Relaxed point defects in Ga2ZnS2Se2 (C2)

Each is one defect in a periodic cell, named by the atoms that it adds and removes. Nearby atoms may have rearranged, and its site needn't be the most stable one. Unless it was free, the lattice is the bulk crystal's, which may come from another functional.

One interstitial Zn atom (Ga16S16Se16Zn9, charge +2), loosely relaxed in r2SCAN+rVV10:
57
Lattice="0 -10.7596 0 4.8055 0 -9.6739 11.8872 0 0.0422" pbc="T T T"
Ga 4.811 -10.574 -9.659
Ga 4.846 -5.207 -9.661
Ga 10.873 -7.965 -9.643
S 8.997 -6.716 -9.045
S 14.964 -9.313 -8.925
S 15.002 -3.946 -8.931
S 9.032 -1.226 -8.945
Zn 7.193 -2.537 -8.669
Zn 13.307 -5.416 -8.555
Zn 13.204 -10.722 -8.526
Zn 7.162 -8.102 -8.504
Se 11.193 -9.469 -7.778
Se 5.246 -6.76 -7.816
Se 11.374 -3.963 -7.833
Se 5.222 -1.368 -7.822
Zn 9.587 -5.461 -7.229
Se 7.922 -9.513 -6.644
Se 13.88 -6.804 -6.609
Se 7.762 -3.977 -6.63
Se 13.874 -1.408 -6.614
Ga 5.963 -10.751 -6.031
Ga 12 -8.117 -6.011
Ga 5.909 -5.423 -5.987
Ga 11.957 -2.609 -5.907
S 4.208 -9.356 -5.418
S 4.185 -3.991 -5.424
S 10.145 -1.276 -5.398
S 10.162 -6.737 -5.331
Ga 2.452 -10.742 -4.793
Ga 8.299 -8.117 -4.76
Ga 2.425 -5.369 -4.788
Ga 8.397 -2.616 -4.705
S 12.549 -9.374 -4.153
S 6.584 -6.684 -4.169
S 6.575 -1.298 -4.189
S 12.538 -3.986 -4.145
Ga 4.8 -8.067 -3.569
Ga 4.799 -2.67 -3.593
Ga 10.766 -10.731 -3.539
Ga 10.774 -5.306 -3.484
Se 8.811 -9.51 -2.912
Se 2.86 -6.82 -2.941
Se 8.793 -4.129 -2.921
Se 2.866 -1.433 -2.945
Se 5.532 -9.458 -1.786
Se 11.49 -6.766 -1.77
Se 5.555 -4.062 -1.804
Se 11.481 -1.377 -1.769
Zn 3.53 -10.706 -1.066
Zn 3.548 -5.279 -1.14
Zn 9.504 -8.033 -1.036
Zn 9.507 -2.647 -1.024
S 1.751 -9.311 -0.668
S 7.718 -6.618 -0.657
S 1.769 -3.937 -0.682
S 7.729 -1.24 -0.646
Ga 5.937 -2.444 -0.049

One interstitial Ga atom (Ga17S16Se16Zn8, charge +3), relaxed in r2SCAN+rVV10:
57
Lattice="0 -10.7596 0 4.8055 0 -9.6739 11.8872 0 0.0422" pbc="T T T"
S 8.952 -6.725 -9.022
S 8.973 -1.247 -8.96
S 14.903 -9.34 -8.943
S 14.944 -3.97 -8.947
Zn 7.118 -2.533 -8.744
Zn 13.302 -5.488 -8.577
Zn 7.081 -8.161 -8.494
Zn 13.16 -0.003 -8.535
Se 11.338 -3.991 -7.853
Se 11.133 -9.521 -7.798
Se 5.174 -6.805 -7.848
Se 5.165 -1.407 -7.838
Ga 9.528 -5.442 -7.238
Se 7.878 -9.567 -6.664
Se 13.849 -6.846 -6.618
Se 7.683 -4.005 -6.646
Se 13.823 -1.468 -6.638
Ga 11.979 -8.174 -6.053
Ga 5.822 -5.505 -5.997
Ga 5.907 -0.028 -6.05
Ga 11.907 -2.627 -5.88
S 4.143 -4.024 -5.455
S 4.152 -9.397 -5.435
S 10.103 -6.758 -5.378
S 10.094 -1.291 -5.422
Ga 8.209 -8.164 -4.788
Ga 2.39 -5.407 -4.798
Ga 2.392 -0.023 -4.818
Ga 8.379 -2.634 -4.69
S 12.494 -9.394 -4.171
S 6.526 -6.715 -4.169
S 6.531 -1.35 -4.224
S 12.504 -4.019 -4.149
Ga 10.722 -10.758 -3.55
Ga 4.741 -8.109 -3.588
Ga 4.748 -2.709 -3.618
Ga 10.733 -5.312 -3.481
Se 2.82 -1.465 -2.968
Se 8.765 -9.531 -2.942
Se 2.807 -6.861 -2.947
Se 8.733 -4.171 -2.929
Se 5.478 -9.482 -1.792
Se 11.442 -6.807 -1.802
Se 5.509 -4.11 -1.833
Se 11.434 -1.405 -1.783
Zn 3.486 -5.287 -1.185
Zn 3.471 -10.727 -1.089
Zn 9.456 -8.061 -1.058
Zn 9.458 -2.671 -1.045
S 1.699 -9.331 -0.682
S 7.667 -6.641 -0.68
S 1.704 -3.969 -0.714
S 7.672 -1.28 -0.65
Ga 5.847 -2.454 -0.123
Ga 11.835 -10.598 0.042
Ga 6.056 -8.015 0.021
Ga 11.864 -5.239 0.029

One interstitial Ga atom (Ga17S16Se16Zn8, charge +1), loosely relaxed in r2SCAN+rVV10:
57
Lattice="0 -10.7596 0 4.8055 0 -9.6739 11.8872 0 0.0422" pbc="T T T"
Ga 4.889 -10.597 -9.656
S 9.029 -6.61 -9.063
S 14.97 -3.95 -8.986
S 9.002 -1.211 -8.961
S 15.008 -9.368 -8.927
Zn 13.174 -10.716 -8.609
Zn 13.182 -5.287 -8.577
Zn 7.248 -2.653 -8.595
Zn 7.27 -7.986 -8.53
Se 11.202 -9.446 -7.887
Se 5.251 -6.732 -7.888
Se 11.164 -4.098 -7.891
Se 5.327 -1.329 -7.788
Se 13.951 -6.778 -6.744
Se 7.888 -4.181 -6.704
Se 13.823 -1.427 -6.737
Se 7.894 -9.244 -6.479
Ga 5.807 -5.216 -6.157
Ga 12.071 -8.103 -6.12
Ga 11.917 -2.708 -6.115
Ga 6.036 -10.66 -6.006
S 4.054 -3.797 -5.591
S 4.158 -9.37 -5.497
S 10.363 -6.702 -5.538
S 10.151 -1.351 -5.465
Ga 2.447 -5.337 -4.892
Ga 8.322 -2.674 -4.928
Ga 2.44 -0.045 -4.904
Ga 8.709 -8.002 -4.552
S 12.562 -9.447 -4.264
S 12.567 -3.95 -4.255
S 6.595 -1.319 -4.229
S 5.755 -6.234 -4.092
Ga 10.899 -5.404 -3.709
Ga 4.779 -2.675 -3.68
Ga 4.497 -8.083 -3.609
Ga 10.87 -0.13 -3.601
Ga 7.795 -6.333 -3.076
Se 2.566 -6.807 -2.994
Se 8.926 -4.1 -3.036
Se 2.87 -1.421 -3.006
Se 8.935 -9.744 -2.931
Se 5.505 -9.436 -1.929
Se 11.376 -6.756 -1.819
Se 5.478 -4.003 -1.814
Se 11.563 -1.454 -1.747
Zn 3.49 -5.357 -1.182
Zn 3.537 -10.723 -1.101
Zn 9.552 -8.233 -1.097
Zn 9.517 -2.538 -0.963
S 7.731 -6.741 -0.734
S 1.754 -3.936 -0.707
S 7.677 -1.238 -0.716
S 1.796 -9.293 -0.649
Ga 5.864 -7.961 -0.057
Ga 11.908 -5.212 -0.012
Ga 5.921 -2.471 0.007

One interstitial Ga atom (Ga17S16Se16Zn8, charge +2, atomic moments summing to 0.7 μB), loosely relaxed in r2SCAN+rVV10:
57
Lattice="0 -10.7596 0 4.8055 0 -9.6739 11.8872 0 0.0422" pbc="T T T"
Ga 10.677 -8.011 -9.628
Ga 10.809 -2.402 -9.564
S 15.007 -9.35 -8.983
S 9.028 -6.642 -8.986
S 14.983 -3.941 -8.992
S 8.996 -1.225 -8.994
Zn 13.214 -10.714 -8.573
Zn 7.22 -8.036 -8.626
Zn 7.23 -2.652 -8.634
Zn 13.23 -5.25 -8.404
Se 5.216 -6.774 -7.937
Se 5.249 -1.403 -7.878
Se 11.195 -9.511 -7.814
Se 11.184 -4.056 -7.832
Se 7.917 -9.543 -6.775
Se 7.928 -4.129 -6.741
Se 13.863 -1.436 -6.692
Se 13.89 -6.822 -6.648
Ga 5.933 -5.315 -6.232
Ga 5.962 -10.738 -6.118
Ga 11.937 -8.073 -6.07
Ga 11.936 -2.672 -6.038
S 4.18 -9.373 -5.511
S 10.144 -6.678 -5.52
S 4.191 -3.987 -5.498
S 10.155 -1.288 -5.477
Ga 8.334 -2.619 -4.959
Ga 8.45 -8.15 -4.94
Ga 14.29 -10.745 -4.849
Ga 2.445 -5.383 -4.842
S 6.543 -6.823 -4.501
S 6.591 -1.285 -4.264
S 12.522 -9.376 -4.232
S 12.541 -4.018 -4.225
Ga 4.753 -8.132 -3.652
Ga 10.803 -5.435 -3.685
Ga 4.784 -2.607 -3.741
Ga 10.763 -0.001 -3.621
Se 8.798 -9.52 -3.021
Se 2.875 -6.833 -2.995
Se 8.96 -3.973 -3.022
Se 2.854 -1.422 -3.034
Ga 7.122 -5.589 -2.351
Se 5.557 -9.462 -1.859
Se 11.471 -6.772 -1.861
Se 5.352 -3.908 -1.772
Se 11.51 -1.375 -1.831
Zn 3.544 -10.726 -1.132
Zn 9.594 -8.152 -1.142
Zn 3.45 -5.417 -1.072
Zn 9.54 -2.526 -0.974
S 1.776 -9.315 -0.747
S 1.745 -3.942 -0.745
S 7.707 -1.206 -0.715
S 7.806 -6.794 -0.403
Ga 0.067 -10.597 -0.033
Ga 11.898 -5.21 -0.035

S in place of one Zn atom (Ga16S17Se16Zn7, charge +4), loosely relaxed in r2SCAN+rVV10:
56
Lattice="0 -10.7596 0 4.8055 0 -9.6739 11.8872 0 0.0422" pbc="T T T"
Ga 16.549 -10.612 -9.564
Ga 16.461 -5.21 -9.63
Ga 10.767 -2.537 -9.628
S 14.848 -9.302 -8.998
S 8.845 -6.918 -8.97
S 14.865 -3.791 -9.012
S 9.015 -1.284 -8.926
Zn 13.079 -5.147 -8.76
S 7.241 -8.141 -8.579
Zn 7.222 -2.668 -8.556
Zn 13.189 -0.086 -8.561
Se 11.255 -9.507 -7.761
Se 11.102 -4.116 -7.796
Se 5.233 -1.38 -7.846
Se 4.537 -6.748 -7.549
Se 14.047 -6.482 -6.779
Se 7.997 -9.536 -6.732
Se 7.828 -4.217 -6.72
Se 13.851 -1.473 -6.635
Ga 12.069 -8.16 -6.009
Ga 5.826 -5.293 -5.97
Ga 11.895 -2.694 -6.032
Ga 5.918 -0.041 -6.023
S 10.337 -6.652 -5.498
S 4.197 -9.4 -5.415
S 4.196 -3.814 -5.377
S 10.106 -1.32 -5.446
Ga 8.479 -7.928 -4.881
Ga 8.353 -2.762 -4.856
Ga 2.445 -0.064 -4.811
Ga 2.506 -5.198 -4.732
S 6.606 -6.696 -4.288
S 12.605 -9.387 -4.157
S 12.528 -3.972 -4.167
S 6.641 -1.308 -4.215
Ga 10.745 -10.733 -3.643
Ga 4.855 -8.064 -3.61
Ga 10.792 -5.377 -3.571
Ga 4.847 -2.621 -3.495
Se 8.778 -9.484 -3.103
Se 2.866 -6.831 -3.028
Se 8.816 -4.164 -2.982
Se 2.847 -1.453 -2.902
Se 5.58 -9.495 -1.846
Se 11.429 -6.805 -1.755
Se 5.5 -4.124 -1.751
Se 11.517 -1.291 -1.809
Zn 9.395 -8.035 -1.151
Zn 3.415 -5.283 -1.205
Zn 9.465 -2.582 -1.199
Zn 3.711 -0.076 -1.099
S 7.601 -6.634 -0.693
S 7.654 -1.25 -0.712
S 1.895 -9.301 -0.516
S 1.641 -4.071 -0.529
Ga 6.066 -8.083 0.022

S in place of one Zn atom (Ga16S17Se16Zn7, charge +2), relaxed in r2SCAN+rVV10:
56
Lattice="0 -10.7596 0 4.8055 0 -9.6739 11.8872 0 0.0422" pbc="T T T"
Ga 16.618 -10.585 -9.57
Ga 10.764 -2.52 -9.627
S 8.836 -6.86 -9.117
S 14.9 -3.894 -8.959
S 9.005 -1.253 -8.968
S 14.916 -9.29 -8.939
S 7.258 -8.14 -8.737
Zn 13.129 -5.289 -8.563
Zn 7.224 -2.645 -8.559
Zn 13.172 0.001 -8.536
Se 11.178 -9.485 -7.771
Se 5.035 -6.701 -7.794
Se 11.13 -4.087 -7.808
Se 5.26 -1.339 -7.822
Se 13.845 -6.757 -6.686
Se 7.881 -4.128 -6.686
Se 13.834 -1.446 -6.644
Se 8.033 -9.66 -6.518
Ga 11.936 -8.05 -6.013
Ga 5.929 -5.329 -6.04
Ga 11.892 -2.698 -6.014
Ga 5.968 -0.008 -5.974
S 4.194 -9.369 -5.453
S 10.148 -6.67 -5.435
S 4.165 -3.957 -5.433
S 10.131 -1.325 -5.389
Ga 8.384 -8.032 -4.784
Ga 14.284 -5.34 -4.815
Ga 8.358 -2.721 -4.799
Ga 2.421 -0.001 -4.847
S 12.538 -9.379 -4.195
S 6.58 -6.68 -4.244
S 12.513 -3.997 -4.176
S 6.576 -1.358 -4.178
Ga 10.745 -10.728 -3.588
Ga 4.809 -8.037 -3.64
Ga 10.739 -5.367 -3.587
Ga 4.784 -2.703 -3.578
Se 2.835 -6.826 -3.026
Se 2.833 -1.441 -2.972
Se 8.803 -9.494 -2.943
Se 8.806 -4.128 -2.93
Se 5.561 -9.471 -1.874
Se 11.433 -6.756 -1.773
Se 5.505 -4.099 -1.775
Se 11.499 -1.316 -1.767
Zn 3.438 -5.266 -1.24
Zn 9.443 -8.002 -1.061
Zn 9.472 -2.604 -1.081
Zn 3.676 -0.057 -1.15
S 1.846 -9.281 -0.736
S 7.625 -6.62 -0.652
S 7.67 -1.237 -0.667
S 1.705 -3.945 -0.645
Ga 6.063 -8.064 0.005
Ga 11.807 -5.17 0.032

S in place of one Zn atom (Ga16S17Se16Zn7, charge +1, atomic moments summing to 0.7 μB), relaxed in r2SCAN+rVV10:
56
Lattice="0 -10.7596 0 4.8055 0 -9.6739 11.8872 0 0.0422" pbc="T T T"
Ga 4.797 -10.574 -9.657
Ga 16.64 -5.193 -9.552
Ga 10.765 -2.512 -9.619
S 8.854 -6.847 -9.249
S 7.304 -8.174 -8.98
S 9.005 -1.249 -8.968
S 14.976 -9.299 -8.922
S 14.901 -3.9 -8.941
Zn 13.19 -10.724 -8.53
Zn 13.138 -5.305 -8.548
Zn 7.232 -2.647 -8.541
Se 11.165 -9.473 -7.794
Se 11.132 -4.092 -7.808
Se 5.285 -1.311 -7.828
Se 5.072 -6.709 -7.725
Se 13.806 -6.792 -6.676
Se 7.886 -4.126 -6.663
Se 13.83 -1.442 -6.646
Se 7.984 -9.592 -6.459
Ga 5.983 -10.734 -5.967
Ga 11.881 -8.041 -6.013
Ga 5.938 -5.343 -6.016
Ga 11.885 -2.695 -6.015
S 4.177 -9.371 -5.431
S 10.11 -6.68 -5.381
S 4.173 -3.954 -5.437
S 10.129 -1.315 -5.396
Ga 14.286 -5.344 -4.844
Ga 8.357 -2.704 -4.795
Ga 2.409 -0.005 -4.842
Ga 8.34 -8.051 -4.716
S 12.513 -9.39 -4.21
S 6.559 -6.66 -4.179
S 12.508 -4.008 -4.192
S 6.566 -1.358 -4.177
Ga 10.729 -10.732 -3.576
Ga 4.791 -8.035 -3.622
Ga 10.74 -5.371 -3.553
Ga 4.79 -2.709 -3.59
Se 2.823 -6.797 -3.039
Se 2.828 -1.481 -2.996
Se 8.817 -9.493 -2.87
Se 8.808 -4.114 -2.924
Se 5.547 -9.498 -1.886
Se 5.512 -4.079 -1.773
Se 11.49 -1.344 -1.774
Se 11.459 -6.735 -1.733
Zn 3.438 -5.231 -1.251
Zn 3.639 -0.09 -1.165
Zn 9.471 -2.611 -1.056
S 1.83 -9.344 -0.959
Zn 9.486 -8 -1.025
S 7.656 -6.628 -0.65
S 1.693 -3.935 -0.625
S 7.679 -1.231 -0.646
Ga 6.05 -8.049 -0.026

S in place of one Ga atom (Ga15S17Se16Zn8, charge +3), loosely relaxed in r2SCAN+rVV10:
56
Lattice="0 -10.7596 0 4.8055 0 -9.6739 11.8872 0 0.0422" pbc="T T T"
S 4.809 -10.564 -9.655
Ga 4.81 -5.207 -9.671
Ga 10.762 -2.523 -9.651
S 15.12 -9.422 -9.03
S 8.974 -6.691 -9.025
S 9.01 -1.238 -8.961
S 14.954 -3.967 -8.919
Zn 7.287 -2.697 -8.666
Zn 13.15 -5.345 -8.529
Zn 13.106 -0.095 -8.479
Zn 7.208 -7.947 -8.377
Se 5.213 -1.368 -7.901
Se 11.221 -9.468 -7.811
Se 5.197 -6.753 -7.819
Se 11.154 -4.081 -7.825
Se 7.922 -9.55 -6.673
Se 13.833 -6.825 -6.664
Se 7.844 -4.065 -6.686
Se 13.872 -1.456 -6.624
Ga 5.95 -10.696 -5.987
Ga 11.894 -8.04 -6.02
Ga 5.949 -5.372 -6.02
Ga 11.908 -2.712 -6.04
S 4.162 -9.35 -5.471
S 10.1 -6.685 -5.437
S 4.174 -3.991 -5.446
S 10.163 -1.306 -5.375
Ga 2.409 -10.742 -4.836
Ga 8.356 -8.076 -4.809
Ga 14.286 -5.389 -4.806
Ga 8.354 -2.666 -4.808
S 12.536 -9.356 -4.177
S 6.588 -6.699 -4.212
S 12.515 -4.003 -4.204
S 6.536 -1.322 -4.237
Ga 10.753 -10.686 -3.618
Ga 4.795 -8.042 -3.623
Ga 10.75 -5.378 -3.614
Ga 4.78 -2.716 -3.595
Se 2.858 -6.817 -2.983
Se 8.836 -4.099 -2.953
Se 2.808 -1.467 -3.003
Se 8.766 -9.553 -2.94
Se 5.46 -9.464 -1.827
Se 11.495 -6.751 -1.804
Se 5.534 -4.075 -1.802
Se 11.494 -1.346 -1.691
Zn 9.483 -7.945 -1.234
Zn 3.591 -0.103 -1.156
Zn 3.538 -5.339 -1.107
Zn 9.413 -2.718 -0.99
S 1.734 -3.955 -0.727
S 7.701 -1.235 -0.682
S 1.566 -9.433 -0.592
S 7.705 -6.682 -0.627
Ga 5.942 -7.945 0.018

S in place of one Ga atom (Ga15S17Se16Zn8, charge +1), loosely relaxed in r2SCAN+rVV10:
56
Lattice="0 -10.7596 0 4.8055 0 -9.6739 11.8872 0 0.0422" pbc="T T T"
Ga 10.776 -2.484 -9.651
S 4.787 -10.55 -9.626
S 8.984 -6.683 -9.011
S 14.937 -3.937 -8.986
S 8.99 -1.241 -8.976
S 15.082 -9.265 -8.916
Zn 13.163 -5.333 -8.567
Zn 7.232 -2.66 -8.562
Zn 13.226 -10.75 -8.531
Zn 7.198 -7.96 -8.409
Se 11.242 -9.473 -7.827
Se 5.2 -6.724 -7.814
Se 11.172 -4.07 -7.842
Se 5.247 -1.428 -7.684
Se 13.831 -6.814 -6.672
Se 7.888 -4.13 -6.678
Se 7.911 -9.51 -6.645
Se 13.85 -1.442 -6.638
Ga 11.907 -8.066 -6.02
Ga 5.961 -5.363 -6.014
Ga 11.884 -2.685 -6.046
Ga 5.988 -10.751 -5.941
S 10.076 -1.313 -5.534
S 4.184 -9.381 -5.437
S 10.129 -6.693 -5.431
S 4.188 -3.988 -5.431
Ga 14.282 -10.748 -4.793
Ga 8.368 -8.064 -4.785
Ga 14.292 -5.385 -4.813
Ga 8.365 -2.711 -4.818
S 12.491 -9.399 -4.197
S 6.57 -6.71 -4.204
S 12.514 -4.014 -4.228
S 6.601 -1.337 -4.156
Ga 10.71 -0.058 -3.673
Ga 4.781 -8.057 -3.609
Ga 10.734 -5.367 -3.6
Ga 4.803 -2.693 -3.583
Se 2.849 -6.813 -2.982
Se 8.763 -4.174 -2.976
Se 2.831 -1.456 -2.998
Se 8.804 -9.535 -2.949
Se 11.476 -1.571 -2.066
Se 5.419 -9.47 -1.801
Se 11.484 -6.741 -1.797
Se 5.524 -4.063 -1.784
Zn 9.506 -8.006 -1.142
Zn 3.527 -5.331 -1.089
Zn 9.497 -2.659 -1.129
Zn 3.474 -0.036 -1.106
S 7.701 -6.686 -0.65
S 1.75 -3.93 -0.678
S 7.737 -1.232 -0.662
S 1.579 -9.357 -0.549
Ga 5.946 -7.939 0.022
Ga 0.001 -5.18 -0.003

S in place of one Ga atom (Ga15S17Se16Zn8, charge +2, atomic moments summing to 0.7 μB), loosely relaxed in r2SCAN+rVV10:
56
Lattice="0 -10.7596 0 4.8055 0 -9.6739 11.8872 0 0.0422" pbc="T T T"
Ga 10.762 -7.936 -9.651
S 4.816 -10.548 -9.596
S 8.998 -6.676 -9.008
S 14.944 -3.942 -8.967
S 9.011 -1.235 -8.96
S 15.13 -9.344 -8.915
Zn 7.263 -2.668 -8.623
Zn 13.164 -5.335 -8.548
Zn 13.188 -0.044 -8.514
Zn 7.216 -7.936 -8.385
Se 11.252 -9.47 -7.823
Se 5.199 -6.734 -7.816
Se 11.162 -4.081 -7.841
Se 5.23 -1.334 -7.815
Se 13.83 -6.804 -6.653
Se 7.844 -4.095 -6.698
Se 7.921 -9.517 -6.647
Se 13.858 -1.456 -6.63
Ga 11.888 -2.704 -6.053
Ga 5.969 -10.694 -5.951
Ga 11.906 -8.055 -6.016
Ga 5.944 -5.369 -6.011
S 10.098 -1.315 -5.508
S 4.165 -9.355 -5.44
S 10.115 -6.693 -5.436
S 4.176 -3.98 -5.437
Ga 14.28 -10.746 -4.792
Ga 8.366 -8.066 -4.778
Ga 14.282 -5.371 -4.797
Ga 8.353 -2.695 -4.831
S 12.5 -9.387 -4.186
S 6.574 -6.703 -4.201
S 12.492 -4.001 -4.208
S 6.565 -1.329 -4.209
Ga 10.716 -0.027 -3.683
Ga 4.78 -8.038 -3.603
Ga 10.723 -5.381 -3.605
Ga 4.793 -2.703 -3.585
Se 2.842 -6.807 -2.975
Se 8.763 -4.159 -2.984
Se 2.83 -1.452 -2.993
Se 8.794 -9.555 -2.94
Se 11.451 -1.566 -2.004
Se 5.443 -9.462 -1.81
Se 11.489 -6.749 -1.8
Se 5.528 -4.07 -1.791
Zn 9.521 -8.016 -1.159
Zn 3.533 -5.334 -1.09
Zn 9.444 -2.703 -1.097
Zn 3.54 -0.062 -1.118
S 1.743 -3.939 -0.702
S 7.721 -1.233 -0.675
S 7.734 -6.701 -0.632
S 1.593 -9.391 -0.516
Ga 0 -5.191 -0.002
Ga 5.969 -2.504 0.022

Se in place of one Ga atom (Ga15S16Se17Zn8, charge +1), loosely relaxed in r2SCAN+rVV10:
56
Lattice="0 -10.7596 0 4.8055 0 -9.6739 11.8872 0 0.0422" pbc="T T T"
Ga 4.809 -5.202 -9.671
Se 16.67 -10.604 -9.625
Ga 10.753 -7.907 -9.649
Ga 10.776 -2.511 -9.648
S 8.998 -6.649 -8.996
S 14.947 -3.946 -8.971
S 9.006 -1.258 -8.979
S 14.931 -9.207 -8.858
Zn 13.166 -5.337 -8.554
Zn 7.261 -2.687 -8.581
Zn 13.159 -10.728 -8.524
Zn 7.224 -7.972 -8.459
Se 11.181 -9.457 -7.817
Se 5.212 -6.752 -7.825
Se 11.175 -4.079 -7.827
Se 5.261 -1.463 -7.689
Se 7.9 -9.511 -6.651
Se 13.828 -6.813 -6.659
Se 7.889 -4.133 -6.675
Se 13.834 -1.43 -6.646
Ga 11.897 -8.062 -6.022
Ga 5.96 -5.38 -6.031
Ga 11.89 -2.692 -6.038
Ga 5.979 -10.739 -5.947
S 10.089 -1.313 -5.513
S 4.18 -9.373 -5.442
S 10.121 -6.69 -5.428
S 4.187 -4.004 -5.435
Ga 2.403 -10.754 -4.836
Ga 8.366 -8.072 -4.789
Ga 14.29 -5.39 -4.8
Ga 8.363 -2.707 -4.819
S 12.498 -9.4 -4.202
S 6.575 -6.709 -4.212
S 12.51 -4.018 -4.214
S 6.59 -1.341 -4.173
Ga 10.713 -0.035 -3.674
Ga 4.789 -8.056 -3.608
Ga 10.729 -5.376 -3.594
Ga 4.794 -2.701 -3.593
Se 2.848 -6.824 -2.976
Se 8.767 -4.164 -2.971
Se 2.847 -1.445 -2.987
Se 8.811 -9.529 -2.94
Se 11.473 -1.583 -2.048
Se 5.48 -9.451 -1.806
Se 11.467 -6.752 -1.791
Se 5.521 -4.068 -1.796
Zn 9.473 -7.99 -1.1
Zn 3.528 -5.337 -1.094
Zn 9.469 -2.681 -1.099
Zn 3.541 -0.017 -1.106
S 7.681 -6.64 -0.661
S 1.743 -3.943 -0.688
S 7.724 -1.244 -0.654
S 1.744 -9.294 -0.64

Zn in place of one S atom (Ga16S15Se16Zn9, charge +2), loosely relaxed in r2SCAN+rVV10:
56
Lattice="0 -10.7596 0 4.8055 0 -9.6739 11.8872 0 0.0422" pbc="T T T"
Ga 10.792 -7.938 -9.563
Ga 4.822 -5.17 -9.617
Ga 10.817 -2.561 -9.591
S 14.979 -9.304 -8.988
S 9.021 -6.656 -8.994
S 14.949 -3.959 -8.911
S 9.039 -1.288 -8.939
Zn 13.248 -10.739 -8.556
Zn 7.183 -2.622 -8.585
Zn 13.17 -5.355 -8.517
Zn 7.301 -7.797 -8.19
Se 5.293 -1.156 -8.072
Se 11.214 -9.509 -7.769
Se 5.178 -6.79 -7.818
Se 11.175 -4.115 -7.763
Se 7.928 -9.532 -6.663
Se 7.827 -4.115 -6.693
Se 13.844 -6.855 -6.616
Se 13.878 -1.451 -6.64
Ga 5.943 -0.014 -6.105
Ga 11.89 -8.058 -6.015
Ga 5.932 -5.389 -6.009
Ga 11.929 -2.696 -6.014
S 10.114 -1.341 -5.453
S 4.184 -9.384 -5.433
S 10.114 -6.697 -5.425
S 4.136 -4.069 -5.385
Ga 8.365 -8.095 -4.785
Ga 14.23 -5.43 -4.765
Ga 8.334 -2.717 -4.821
Ga 2.441 -0.027 -4.843
S 6.526 -1.342 -4.275
S 12.501 -9.434 -4.155
S 6.574 -6.723 -4.199
S 12.517 -4.018 -4.154
Ga 4.831 -8.119 -3.606
Ga 10.709 -5.345 -3.638
Ga 4.792 -2.729 -3.598
Ga 10.68 -0.094 -3.589
Se 8.784 -9.547 -2.956
Se 2.814 -1.48 -2.972
Se 2.877 -6.873 -2.888
Se 8.793 -4.121 -2.939
Se 5.57 -9.444 -1.785
Zn 1.168 -8.589 -1.833
Se 5.538 -4.076 -1.787
Se 11.471 -1.372 -1.786
Se 11.33 -6.721 -1.749
Zn 3.914 -0.279 -1.227
Zn 9.347 -8.081 -1.028
Zn 3.559 -5.282 -1.028
Zn 9.511 -2.647 -1.021
S 1.742 -3.953 -0.69
S 7.643 -6.621 -0.633
S 7.711 -1.274 -0.64
Ga 0.162 -10.283 -0.259

Zn in place of one S atom (Ga16S15Se16Zn9, charge +4), loosely relaxed in r2SCAN+rVV10:
56
Lattice="0 -10.7596 0 4.8055 0 -9.6739 11.8872 0 0.0422" pbc="T T T"
Ga 10.791 -7.906 -9.606
Ga 10.836 -2.585 -9.581
Ga 4.889 -5.155 -9.541
Ga 16.166 -0.263 -9.429
S 9.06 -6.615 -8.979
S 14.913 -9.338 -8.855
S 14.966 -3.977 -8.921
S 9.067 -1.295 -8.912
Zn 7.291 -2.706 -8.573
Zn 13.175 -5.358 -8.517
Zn 13.078 -0.005 -8.469
Zn 7.392 -7.706 -8.043
Se 11.115 -9.483 -7.793
Se 5.218 -6.8 -7.788
Se 11.182 -4.133 -7.755
Se 5.297 -1.47 -7.752
Se 7.902 -4.15 -6.655
Se 7.94 -9.562 -6.642
Se 13.867 -6.843 -6.625
Se 13.837 -1.478 -6.63
Ga 11.875 -8.017 -6.109
Ga 5.967 -5.369 -5.988
Ga 11.89 -2.711 -5.997
Ga 5.969 -0.005 -5.991
S 4.183 -9.374 -5.466
S 10.123 -6.706 -5.399
S 4.194 -3.985 -5.445
S 10.116 -1.329 -5.401
Ga 14.276 -5.307 -4.864
Ga 8.381 -8.109 -4.763
Ga 8.332 -2.705 -4.802
Ga 2.52 -0.087 -4.848
S 12.49 -9.503 -4.272
S 6.606 -6.719 -4.186
S 6.569 -1.326 -4.175
S 12.517 -4.008 -4.142
Ga 4.886 -8.138 -3.656
Ga 10.698 -5.325 -3.635
Ga 4.825 -2.735 -3.589
Ga 10.642 -0.092 -3.531
Se 3.056 -6.678 -2.978
Se 2.838 -1.493 -2.951
Se 8.748 -9.584 -2.917
Se 8.76 -4.157 -2.945
Zn 12.961 -7.897 -2.762
Se 5.568 -9.422 -1.802
Se 5.575 -4.087 -1.785
Se 11.515 -1.442 -1.769
Se 11.267 -6.716 -1.685
Zn 4.037 -0.355 -1.24
Zn 9.32 -8.186 -1.006
Zn 9.449 -2.748 -1.048
Zn 3.595 -5.208 -0.95
S 1.749 -3.927 -0.707
S 7.696 -6.644 -0.635
S 7.728 -1.283 -0.624
